Relaxed structures from a DFT study of Si3H8 adsorbed on Si-terminated tetragonal MoSi2(112) precovered with 16.9 Si per nm²

They can include metastable forms and reference structures, such as a clean host or a free molecule. Learned potentials proposed many of the starting structures, and made any amorphous part.

A slab (H8Mo24Si84), relaxed in rev-vdW-DF2 with the first 48 atoms held:
116
Lattice="12.8556 0 0 -3.222 9.6417 0 0 0 30" pbc="T T F"
Si 3.178 3.18 6
Si 9.606 3.18 6
Si -0.039 6.394 6
Si 6.389 6.394 6
Si 3.172 9.608 6
Si 9.6 9.608 6
Si 5.609 2.397 6.673
Si 12.036 2.397 6.673
Si 2.392 5.611 6.673
Si 8.82 5.611 6.673
Si -0.825 8.825 6.673
Si 5.603 8.825 6.673
Mo 1.581 1.583 7.321
Mo 8.009 1.583 7.321
Mo 4.793 4.797 7.321
Mo 11.22 4.797 7.321
Mo 1.576 8.011 7.321
Mo 8.004 8.011 7.321
Si 3.982 0.769 7.968
Si 10.41 0.769 7.968
Si 0.765 3.983 7.968
Si 7.193 3.983 7.968
Si 3.977 7.197 7.968
Si 10.404 7.197 7.968
Si 3.196 3.199 8.641
Si 9.624 3.199 8.641
Si -0.02 6.413 8.641
Si 6.407 6.413 8.641
Si 3.191 9.627 8.641
Si 9.619 9.627 8.641
Mo 5.597 2.385 9.289
Mo 12.024 2.385 9.289
Mo 2.38 5.599 9.289
Mo 8.808 5.599 9.289
Mo -0.836 8.813 9.289
Mo 5.591 8.813 9.289
Si 1.57 1.571 9.937
Si 7.997 1.571 9.937
Si 4.781 4.785 9.937
Si 11.209 4.785 9.937
Si 1.564 7.999 9.937
Si 7.992 7.999 9.937
Si 4 0.787 10.609
Si 10.428 0.787 10.609
Si 0.784 4.001 10.609
Si 7.212 4.001 10.609
Si 3.995 7.215 10.609
Si 10.423 7.215 10.609
Mo 3.184 3.187 11.292
Mo 9.603 3.178 11.283
Mo -0.006 6.389 11.305
Mo 6.408 6.425 11.302
Mo 3.163 9.62 11.271
Mo 9.618 9.633 11.256
Si 5.578 2.409 11.889
Si 12.027 2.417 11.894
Si 2.38 5.608 11.927
Si -0.807 8.783 11.906
Si 5.594 8.821 11.919
Si 8.843 5.577 11.992
Si 1.629 7.974 12.54
Si 8.02 8.081 12.467
Si 1.587 1.598 12.56
Si 7.991 1.593 12.611
Si 4.788 4.826 12.627
Si 11.166 4.781 12.735
Mo 10.412 0.855 13.21
Mo 7.122 3.977 13.208
Mo -2.359 7.248 13.178
Mo 4.015 7.258 13.216
Mo 4.055 0.736 13.303
Mo 0.819 3.96 13.283
Si 6.752 6.401 13.797
Si 3.177 9.552 13.788
Si 9.476 9.572 13.799
Si 3.218 3.141 13.851
Si 9.461 3.196 13.869
Si 0.033 6.389 13.901
Si 11.651 2.919 14.548
Si 2.904 5.364 14.545
Si -1.202 9.38 14.45
Si 5.966 2.157 14.629
Si 5.423 9.427 14.619
Si 8.738 7.356 14.982
Si 1.048 8.371 15.092
Si 1.222 2.542 15.457
Si 6.04 4.629 15.486
Si 11.1 0.078 15.595
Si 5.346 6.916 15.614
Si -1.727 6.542 15.657
Si 3.445 1.589 15.79
Si 8.224 3.825 15.883
Si 0.52 4.903 15.995
Si 3.115 7.606 16.058
Si -0.91 8.618 16.628
Si 4.465 9.512 16.826
Si 6.894 2.088 16.867
Si 11.631 3.508 16.919
Si 2.662 5.376 16.947
Si -0.278 1.314 16.951
Si 4.731 3.273 16.97
Si 9.814 5.127 17.048
Si 6.569 8.353 17.052
Si 8.846 7.352 17.418
Si -2.566 9.149 18.301
H 1.992 9.03 18.386
H -0.518 6.49 18.705
H 2.48 1.722 18.757
Si 1.275 8.999 19.706
Si 3.254 1.338 19.982
Si 0.149 6.947 19.966
H 4.213 2.451 20.276
H 1.137 5.896 20.364
H 2.345 9.031 20.761
H -0.891 7.062 21.033
H 2.31 1.209 21.133

A slab (H8Mo24Si84), relaxed in rev-vdW-DF2 with the first 48 atoms held:
116
Lattice="12.8556 0 0 -3.222 9.6417 0 0 0 30" pbc="T T F"
Si 3.178 3.18 6
Si 9.606 3.18 6
Si -0.039 6.394 6
Si 6.389 6.394 6
Si 3.172 9.608 6
Si 9.6 9.608 6
Si 5.609 2.397 6.673
Si 12.036 2.397 6.673
Si 2.392 5.611 6.673
Si 8.82 5.611 6.673
Si -0.825 8.825 6.673
Si 5.603 8.825 6.673
Mo 1.581 1.583 7.321
Mo 8.009 1.583 7.321
Mo 4.793 4.797 7.321
Mo 11.22 4.797 7.321
Mo 1.576 8.011 7.321
Mo 8.004 8.011 7.321
Si 3.982 0.769 7.968
Si 10.41 0.769 7.968
Si 0.765 3.983 7.968
Si 7.193 3.983 7.968
Si 3.977 7.197 7.968
Si 10.404 7.197 7.968
Si 3.196 3.199 8.641
Si 9.624 3.199 8.641
Si -0.02 6.413 8.641
Si 6.407 6.413 8.641
Si 3.191 9.627 8.641
Si 9.619 9.627 8.641
Mo 5.597 2.385 9.289
Mo 12.024 2.385 9.289
Mo 2.38 5.599 9.289
Mo 8.808 5.599 9.289
Mo -0.836 8.813 9.289
Mo 5.591 8.813 9.289
Si 1.57 1.571 9.937
Si 7.997 1.571 9.937
Si 4.781 4.785 9.937
Si 11.209 4.785 9.937
Si 1.564 7.999 9.937
Si 7.992 7.999 9.937
Si 4 0.787 10.609
Si 10.428 0.787 10.609
Si 0.784 4.001 10.609
Si 7.212 4.001 10.609
Si 3.995 7.215 10.609
Si 10.423 7.215 10.609
Mo 3.184 3.187 11.292
Mo 9.603 3.178 11.283
Mo -0.006 6.389 11.305
Mo 6.408 6.426 11.302
Mo 3.163 9.62 11.271
Mo 9.618 9.633 11.256
Si 5.578 2.409 11.889
Si 12.027 2.417 11.894
Si 2.38 5.608 11.926
Si -0.806 8.784 11.906
Si 5.594 8.822 11.919
Si 8.843 5.577 11.992
Si 1.628 7.974 12.54
Si 8.02 8.081 12.467
Si 1.587 1.599 12.561
Si 7.99 1.593 12.612
Si 4.788 4.826 12.628
Si 11.166 4.782 12.735
Mo 10.412 0.856 13.21
Mo 7.122 3.978 13.208
Mo -2.359 7.248 13.178
Mo 4.014 7.258 13.216
Mo 4.055 0.737 13.302
Mo 0.819 3.96 13.282
Si 6.752 6.401 13.797
Si 3.177 9.553 13.788
Si 9.476 9.572 13.799
Si 3.218 3.142 13.851
Si 9.461 3.196 13.868
Si 0.033 6.39 13.901
Si -1.202 9.38 14.449
Si 11.652 2.92 14.548
Si 2.903 5.364 14.546
Si 5.965 2.159 14.629
Si 5.422 9.429 14.619
Si 8.739 7.355 14.982
Si 1.048 8.372 15.092
Si 1.222 2.544 15.458
Si 6.041 4.63 15.487
Si 11.1 0.077 15.594
Si 5.343 6.916 15.613
Si -1.725 6.544 15.658
Si 3.445 1.591 15.79
Si 8.225 3.826 15.883
Si 0.52 4.906 15.995
Si 3.114 7.608 16.063
Si -0.912 8.622 16.627
Si 4.464 9.514 16.826
Si 6.893 2.09 16.866
Si 11.632 3.51 16.918
Si 2.662 5.377 16.947
Si -0.279 1.315 16.95
Si 4.73 3.275 16.971
Si 9.815 5.128 17.048
Si 6.567 8.353 17.049
Si 8.843 7.352 17.418
Si -2.569 9.15 18.301
H 1.98 9.076 18.371
H 2.457 1.748 18.748
H -0.509 6.512 18.718
Si 1.271 9.042 19.695
Si 3.226 1.365 19.976
Si 0.17 6.978 19.968
H 4.17 2.488 20.283
H 1.175 5.937 20.354
H 2.345 9.088 20.745
H 2.276 1.218 21.119
H -0.855 7.083 21.051

A slab (H8Mo24Si84), relaxed in rev-vdW-DF2 with the first 48 atoms held:
116
Lattice="12.8556 0 0 -3.222 9.6417 0 0 0 30" pbc="T T F"
Si 3.178 3.18 6
Si 9.606 3.18 6
Si -0.039 6.394 6
Si 6.389 6.394 6
Si 3.172 9.608 6
Si 9.6 9.608 6
Si 5.609 2.397 6.673
Si 12.036 2.397 6.673
Si 2.392 5.611 6.673
Si 8.82 5.611 6.673
Si -0.825 8.825 6.673
Si 5.603 8.825 6.673
Mo 1.581 1.583 7.321
Mo 8.009 1.583 7.321
Mo 4.793 4.797 7.321
Mo 11.22 4.797 7.321
Mo 1.576 8.011 7.321
Mo 8.004 8.011 7.321
Si 3.982 0.769 7.968
Si 10.41 0.769 7.968
Si 0.765 3.983 7.968
Si 7.193 3.983 7.968
Si 3.977 7.197 7.968
Si 10.404 7.197 7.968
Si 3.196 3.199 8.641
Si 9.624 3.199 8.641
Si -0.02 6.413 8.641
Si 6.407 6.413 8.641
Si 3.191 9.627 8.641
Si 9.619 9.627 8.641
Mo 5.597 2.385 9.289
Mo 12.024 2.385 9.289
Mo 2.38 5.599 9.289
Mo 8.808 5.599 9.289
Mo -0.836 8.813 9.289
Mo 5.591 8.813 9.289
Si 1.57 1.571 9.937
Si 7.997 1.571 9.937
Si 4.781 4.785 9.937
Si 11.209 4.785 9.937
Si 1.564 7.999 9.937
Si 7.992 7.999 9.937
Si 4 0.787 10.609
Si 10.428 0.787 10.609
Si 0.784 4.001 10.609
Si 7.212 4.001 10.609
Si 3.995 7.215 10.609
Si 10.423 7.215 10.609
Mo 3.184 3.187 11.291
Mo 9.603 3.178 11.282
Mo -0.005 6.389 11.304
Mo 6.408 6.425 11.305
Mo 3.163 9.62 11.27
Mo 9.618 9.633 11.257
Si 5.578 2.408 11.89
Si 12.026 2.417 11.892
Si 2.381 5.608 11.924
Si -0.807 8.784 11.908
Si 5.594 8.821 11.918
Si 8.843 5.576 11.993
Si 1.629 7.974 12.542
Si 8.02 8.079 12.468
Si 1.589 1.599 12.558
Si 7.99 1.592 12.612
Si 4.789 4.826 12.629
Si 11.165 4.782 12.732
Mo 10.414 0.855 13.208
Mo 7.12 3.976 13.213
Mo -2.359 7.247 13.178
Mo 4.016 7.26 13.219
Mo 4.054 0.736 13.302
Mo 0.82 3.959 13.283
Si 3.223 3.141 13.85
Si 6.757 6.398 13.805
Si 3.176 9.55 13.788
Si 9.476 9.569 13.798
Si 9.457 3.194 13.869
Si 0.032 6.397 13.894
Si 11.648 2.916 14.539
Si 2.906 5.362 14.532
Si -1.204 9.388 14.462
Si 5.972 2.151 14.633
Si 5.425 9.426 14.613
Si 8.743 7.356 14.988
Si 1.034 8.385 15.098
Si 1.221 2.528 15.444
Si 6.037 4.624 15.496
Si 11.098 0.076 15.593
Si 5.351 6.911 15.621
Si -1.724 6.533 15.655
Si 3.454 1.605 15.795
Si 8.226 3.829 15.887
Si 0.514 4.907 15.959
Si 3.116 7.623 16.019
Si -0.913 8.604 16.638
Si 4.47 9.514 16.817
Si -0.276 1.307 16.948
Si 6.896 2.088 16.868
Si 11.633 3.5 16.904
Si 2.654 5.404 16.92
Si 4.733 3.278 17.001
Si 9.818 5.129 17.054
Si 6.573 8.352 17.057
Si 8.864 7.368 17.428
Si -2.541 9.164 18.325
H 1.706 8.682 18.519
H -0.403 6.022 18.603
H 1.485 3.094 18.736
H 3.397 7.398 19.696
Si 1.968 7.839 19.73
Si 0.497 5.996 19.805
Si 1.598 3.913 19.985
H 3.047 4.12 20.285
H 1.769 8.699 20.939
H -0.399 6.159 20.998
H 0.988 3.125 21.102

A slab (H8Mo24Si84), relaxed in rev-vdW-DF2 with the first 48 atoms held:
116
Lattice="12.8556 0 0 -3.222 9.6417 0 0 0 30" pbc="T T F"
Si 3.178 3.18 6
Si 9.606 3.18 6
Si -0.039 6.394 6
Si 6.389 6.394 6
Si 3.172 9.608 6
Si 9.6 9.608 6
Si 5.609 2.397 6.673
Si 12.036 2.397 6.673
Si 2.392 5.611 6.673
Si 8.82 5.611 6.673
Si -0.825 8.825 6.673
Si 5.603 8.825 6.673
Mo 1.581 1.583 7.321
Mo 8.009 1.583 7.321
Mo 4.793 4.797 7.321
Mo 11.22 4.797 7.321
Mo 1.576 8.011 7.321
Mo 8.004 8.011 7.321
Si 3.982 0.769 7.968
Si 10.41 0.769 7.968
Si 0.765 3.983 7.968
Si 7.193 3.983 7.968
Si 3.977 7.197 7.968
Si 10.404 7.197 7.968
Si 3.196 3.199 8.641
Si 9.624 3.199 8.641
Si -0.02 6.413 8.641
Si 6.407 6.413 8.641
Si 3.191 9.627 8.641
Si 9.619 9.627 8.641
Mo 5.597 2.385 9.289
Mo 12.024 2.385 9.289
Mo 2.38 5.599 9.289
Mo 8.808 5.599 9.289
Mo -0.836 8.813 9.289
Mo 5.591 8.813 9.289
Si 1.57 1.571 9.937
Si 7.997 1.571 9.937
Si 4.781 4.785 9.937
Si 11.209 4.785 9.937
Si 1.564 7.999 9.937
Si 7.992 7.999 9.937
Si 4 0.787 10.609
Si 10.428 0.787 10.609
Si 0.784 4.001 10.609
Si 7.212 4.001 10.609
Si 3.995 7.215 10.609
Si 10.423 7.215 10.609
Mo 3.184 3.187 11.291
Mo 9.603 3.178 11.282
Mo -0.005 6.389 11.304
Mo 6.408 6.425 11.305
Mo 3.163 9.62 11.27
Mo 9.618 9.633 11.257
Si 5.578 2.408 11.89
Si 12.026 2.417 11.892
Si 2.381 5.608 11.924
Si -0.807 8.784 11.908
Si 5.594 8.821 11.918
Si 8.843 5.576 11.993
Si 1.629 7.974 12.542
Si 8.02 8.079 12.468
Si 1.589 1.599 12.558
Si 7.99 1.592 12.612
Si 4.789 4.826 12.629
Si 11.165 4.781 12.732
Mo 10.414 0.855 13.208
Mo 7.12 3.976 13.213
Mo -2.359 7.247 13.178
Mo 4.016 7.26 13.219
Mo 4.054 0.736 13.302
Mo 0.82 3.959 13.283
Si 3.223 3.141 13.85
Si 6.757 6.398 13.805
Si 3.176 9.55 13.788
Si 9.476 9.569 13.798
Si 9.457 3.194 13.87
Si 0.032 6.397 13.894
Si 11.649 2.916 14.539
Si 2.906 5.362 14.533
Si -1.204 9.388 14.461
Si 5.972 2.151 14.633
Si 5.425 9.426 14.613
Si 8.743 7.356 14.988
Si 1.033 8.385 15.098
Si 1.221 2.529 15.444
Si 6.037 4.625 15.496
Si 11.098 0.076 15.593
Si 5.352 6.911 15.621
Si -1.724 6.533 15.655
Si 3.454 1.604 15.795
Si 8.225 3.829 15.887
Si 0.513 4.907 15.96
Si 3.116 7.622 16.018
Si -0.913 8.604 16.637
Si 4.469 9.514 16.816
Si -0.276 1.307 16.949
Si 6.896 2.088 16.868
Si 11.633 3.5 16.903
Si 2.654 5.403 16.921
Si 4.732 3.278 17.001
Si 9.818 5.129 17.054
Si 6.572 8.353 17.057
Si 8.864 7.368 17.428
Si -2.541 9.164 18.325
H 1.693 8.674 18.492
H -0.414 6.017 18.605
H 1.477 3.094 18.75
H 3.379 7.421 19.708
Si 1.947 7.852 19.72
Si 0.488 6 19.806
Si 1.598 3.923 19.992
H 3.049 4.136 20.278
H 1.728 8.73 20.912
H -0.407 6.164 20.999
H 1 3.141 21.119

A slab (H8Mo24Si84), relaxed in rev-vdW-DF2 with the first 48 atoms held:
116
Lattice="12.8556 0 0 -3.222 9.6417 0 0 0 30" pbc="T T F"
Si 3.178 3.18 6
Si 9.606 3.18 6
Si -0.039 6.394 6
Si 6.389 6.394 6
Si 3.172 9.608 6
Si 9.6 9.608 6
Si 5.609 2.397 6.673
Si 12.036 2.397 6.673
Si 2.392 5.611 6.673
Si 8.82 5.611 6.673
Si -0.825 8.825 6.673
Si 5.603 8.825 6.673
Mo 1.581 1.583 7.321
Mo 8.009 1.583 7.321
Mo 4.793 4.797 7.321
Mo 11.22 4.797 7.321
Mo 1.576 8.011 7.321
Mo 8.004 8.011 7.321
Si 3.982 0.769 7.968
Si 10.41 0.769 7.968
Si 0.765 3.983 7.968
Si 7.193 3.983 7.968
Si 3.977 7.197 7.968
Si 10.404 7.197 7.968
Si 3.196 3.199 8.641
Si 9.624 3.199 8.641
Si -0.02 6.413 8.641
Si 6.407 6.413 8.641
Si 3.191 9.627 8.641
Si 9.619 9.627 8.641
Mo 5.597 2.385 9.289
Mo 12.024 2.385 9.289
Mo 2.38 5.599 9.289
Mo 8.808 5.599 9.289
Mo -0.836 8.813 9.289
Mo 5.591 8.813 9.289
Si 1.57 1.571 9.937
Si 7.997 1.571 9.937
Si 4.781 4.785 9.937
Si 11.209 4.785 9.937
Si 1.564 7.999 9.937
Si 7.992 7.999 9.937
Si 4 0.787 10.609
Si 10.428 0.787 10.609
Si 0.784 4.001 10.609
Si 7.212 4.001 10.609
Si 3.995 7.215 10.609
Si 10.423 7.215 10.609
Mo 3.184 3.185 11.291
Mo 9.603 3.179 11.284
Mo -0.007 6.389 11.303
Mo 6.409 6.425 11.298
Mo 3.163 9.623 11.271
Mo 9.618 9.632 11.259
Si 5.578 2.409 11.889
Si 12.025 2.415 11.897
Si 2.38 5.607 11.922
Si -0.807 8.784 11.907
Si 5.593 8.823 11.923
Si 8.841 5.579 11.992
Si 1.63 7.973 12.535
Si 8.019 8.082 12.47
Si 1.589 1.597 12.562
Si 7.992 1.597 12.609
Si 4.785 4.824 12.626
Si 11.166 4.782 12.736
Mo 10.408 0.855 13.214
Mo 7.119 3.981 13.211
Mo -2.359 7.247 13.182
Mo 4.014 7.254 13.199
Mo 4.056 0.735 13.303
Mo 0.818 3.959 13.279
Si 6.736 6.406 13.791
Si 3.182 9.552 13.783
Si 9.481 9.573 13.805
Si 3.217 3.143 13.853
Si 9.46 3.198 13.871
Si 0.038 6.387 13.899
Si 2.896 5.372 14.536
Si -1.192 9.362 14.456
Si 5.961 2.161 14.626
Si 11.652 2.916 14.551
Si 5.411 9.45 14.649
Si 8.734 7.353 14.981
Si 1.077 8.364 15.085
Si 1.221 2.546 15.457
Si 6.04 4.642 15.49
Si 11.101 0.083 15.596
Si 5.329 6.934 15.613
Si -1.714 6.542 15.66
Si 3.442 1.581 15.784
Si 8.223 3.839 15.884
Si 0.513 4.903 15.993
Si 3.113 7.607 16.133
Si -0.876 8.614 16.641
Si 6.898 2.096 16.861
Si 11.632 3.508 16.922
Si 2.654 5.36 16.935
Si 4.466 9.516 16.876
Si -0.275 1.315 16.95
Si 4.73 3.266 16.956
Si 6.577 8.353 17.049
Si 9.82 5.134 17.051
Si 8.857 7.362 17.421
Si -2.545 9.155 18.293
H 2.093 2.513 18.426
H 4.571 0.104 18.655
Si 2.656 2.435 19.818
H 4.703 4.928 19.808
Si 4.348 0.795 19.964
H 5.637 1.433 20.375
H 2.438 5.597 20.402
Si 3.466 4.521 20.542
H 1.519 2.057 20.72
H 0.759 9.411 20.987
H 3.812 4.383 21.993
